Relaxed structures: Fm-3m ScS(100) on R-3m Sb2Te3(0001)

6 cells of ScS(100) on 5 of Sb2Te3(0001), with [01-1] along [10-10]; the film is strained by +0.8% and −3.0% in the plane and +0.5% along its normal. The learned potential PET-MAD placed the film on the substrate, for up to three pairs of terminations. DFT then relaxed up to 6 Å on each side of the interface, with the rest of the substrate held and the rest of the film rigid, and the same atoms of each slab alone.

The interface (30 S, 30 Sb, 30 Sc and 45 Te atoms), relaxed in r2SCAN+rVV10:
135
Lattice="0 7.4168 0 -10.7052 -3.7084 0 0 0 56" pbc="T T F"
Te -8.559 0 7.236
Te -4.277 0 7.236
Te -10.701 3.709 7.236
Te -6.418 3.709 7.236
Te -2.136 3.709 7.236
Sb -8.56 -2.469 8.927
Sb -10.701 1.239 8.927
Sb -6.419 1.239 8.927
Sb -2.137 1.239 8.927
Sb -4.278 4.948 8.927
Te -10.703 -1.234 10.899
Te -6.421 -1.234 10.899
Te -8.562 2.474 10.899
Te -4.28 2.474 10.899
Te -2.139 6.183 10.899
Sb -8.564 0 12.867
Sb -4.282 0 12.867
Sb 0 0 12.867
Sb -6.423 3.708 12.867
Sb -2.141 3.708 12.867
Te -8.564 -2.472 14.568
Te -6.423 1.236 14.568
Te -2.141 1.236 14.568
Te -4.282 4.944 14.568
Te 0 4.944 14.568
Te -6.423 -1.236 17.597
Te -8.564 2.472 17.597
Te -4.282 2.472 17.597
Te 0 2.472 17.597
Te -2.141 6.181 17.597
Sb -8.564 0 19.298
Sb -4.282 0 19.298
Sb 0 0 19.298
Sb -6.423 3.708 19.298
Sb -2.141 3.708 19.298
Te -8.564 -2.472 21.272
Te -6.423 1.236 21.272
Te -2.141 1.236 21.272
Te -4.282 4.944 21.272
Te 0 4.944 21.272
Sb -6.423 -1.236 23.245
Sb -8.564 2.472 23.245
Sb -4.282 2.472 23.245
Sb 0 2.472 23.245
Sb -2.141 6.181 23.245
Te -8.564 0 24.947
Te -4.282 0 24.947
Te 0 0 24.947
Te -6.423 3.708 24.947
Te -2.141 3.708 24.947
Te -8.564 -2.472 27.975
Te -6.423 1.236 27.975
Te -2.141 1.236 27.975
Te -4.282 4.944 27.975
Te 0 4.944 27.975
Sb -6.423 -1.236 29.677
Sb -8.564 2.472 29.677
Sb -4.282 2.472 29.677
Sb 0 2.472 29.677
Sb -2.141 6.181 29.677
Te -4.278 -0.029 31.642
Te -0.008 7.387 31.641
Te -8.562 -0.002 31.697
Te -6.411 3.705 31.695
Te -2.129 3.712 31.727
Sb -0.023 4.88 33.535
Sb -8.524 -2.528 33.61
Sb -6.447 1.189 33.607
Sb -2.133 1.154 33.636
Sb -4.245 4.885 33.55
Te -6.6 -1.216 35.34
Te -8.442 2.487 35.328
Te -4.241 2.464 35.296
Te -0.089 2.464 35.298
Te -2.18 6.191 35.355
S -9.313 -3.037 38.238
S -9.319 0.655 38.239
S -5.738 0.672 38.237
S -5.732 4.364 38.241
Sc -7.496 -1.19 38.309
Sc -3.928 -1.189 38.348
S -2.172 0.686 38.262
Sc -7.556 2.518 38.31
Sc -3.967 2.514 38.329
Sc -0.378 2.513 38.328
S -2.172 4.347 38.264
Sc -0.416 6.226 38.356
Sc -9.307 -3.047 40.844
Sc -9.307 0.661 40.846
Sc -5.744 0.663 40.844
Sc -5.744 4.368 40.846
S -7.525 -1.192 40.872
S -3.958 -1.191 40.879
Sc -2.173 0.665 40.858
S -7.526 2.517 40.872
S -3.959 2.516 40.886
S -0.387 2.516 40.886
Sc -2.173 4.367 40.86
S -0.389 6.226 40.882
S -9.31 -3.045 43.473
Sc -7.526 -1.191 43.473
Sc -3.958 -1.191 43.473
S -9.31 0.663 43.473
S -5.742 0.663 43.473
S -2.174 0.663 43.473
Sc -7.526 2.517 43.473
Sc -3.958 2.517 43.473
Sc -0.389 2.517 43.473
S -5.742 4.372 43.473
S -2.174 4.371 43.473
Sc -0.389 6.226 43.473
S -7.527 -1.197 46.02
S -3.958 -1.197 46.02
S -7.527 2.512 46.02
S -3.958 2.512 46.02
S -0.39 2.512 46.02
S -0.39 6.22 46.02
Sc -9.309 -3.05 46.11
Sc -9.309 0.658 46.11
Sc -5.741 0.658 46.11
Sc -2.172 0.658 46.11
Sc -5.741 4.367 46.11
Sc -2.172 4.367 46.11
Sc -7.527 -1.197 48.486
Sc -3.958 -1.197 48.486
Sc -7.527 2.511 48.486
Sc -3.958 2.511 48.486
Sc -0.39 2.511 48.486
Sc -0.39 6.22 48.486
S -9.311 -3.051 48.809
S -9.311 0.657 48.809
S -5.742 0.657 48.809
S -2.174 0.657 48.809
S -5.742 4.366 48.809
S -2.174 4.366 48.809

The strained slab of Fm-3m ScS(100) alone (30 S and 30 Sc atoms), relaxed in r2SCAN+rVV10:
60
Lattice="0 7.4168 0 -10.7052 -3.7084 0 0 0 24" pbc="T T F"
S -9.307 -3.045 6.64
S -9.307 0.663 6.64
S -5.739 0.663 6.64
S -2.17 0.663 6.64
S -5.739 4.372 6.64
S -2.17 4.372 6.64
Sc -7.523 -1.191 6.997
Sc -3.955 -1.191 6.997
Sc -7.523 2.518 6.997
Sc -3.955 2.518 6.997
Sc -0.386 2.518 6.997
Sc -0.387 6.226 6.997
Sc -9.307 -3.043 9.339
Sc -9.308 0.664 9.339
Sc -5.739 0.664 9.339
Sc -2.171 0.665 9.339
Sc -5.739 4.373 9.339
Sc -2.171 4.373 9.339
S -7.523 -1.189 9.455
S -3.955 -1.189 9.455
S -7.524 2.519 9.455
S -3.955 2.519 9.455
S -0.387 2.519 9.455
S -0.387 6.227 9.455
S -9.308 -3.041 12.005
Sc -7.524 -1.187 12.005
Sc -3.956 -1.187 12.005
S -9.308 0.668 12.005
S -5.74 0.668 12.005
S -2.172 0.668 12.005
Sc -7.524 2.522 12.005
Sc -3.956 2.522 12.005
Sc -0.387 2.522 12.005
S -5.74 4.376 12.005
S -2.172 4.376 12.005
Sc -0.387 6.23 12.005
Sc -9.307 -3.045 14.642
S -7.525 -1.192 14.553
S -3.957 -1.192 14.553
Sc -9.307 0.663 14.642
Sc -5.739 0.663 14.642
Sc -2.171 0.663 14.642
S -7.525 2.516 14.553
S -3.957 2.516 14.553
S -0.388 2.516 14.553
Sc -5.739 4.371 14.642
Sc -2.171 4.371 14.642
S -0.388 6.225 14.553
Sc -7.525 -1.192 17.018
Sc -3.956 -1.192 17.018
Sc -7.525 2.516 17.018
Sc -3.956 2.516 17.018
Sc -0.388 2.516 17.018
Sc -0.388 6.224 17.018
S -9.309 -3.047 17.341
S -9.309 0.662 17.341
S -5.74 0.662 17.341
S -2.172 0.662 17.341
S -5.74 4.37 17.341
S -2.172 4.37 17.341
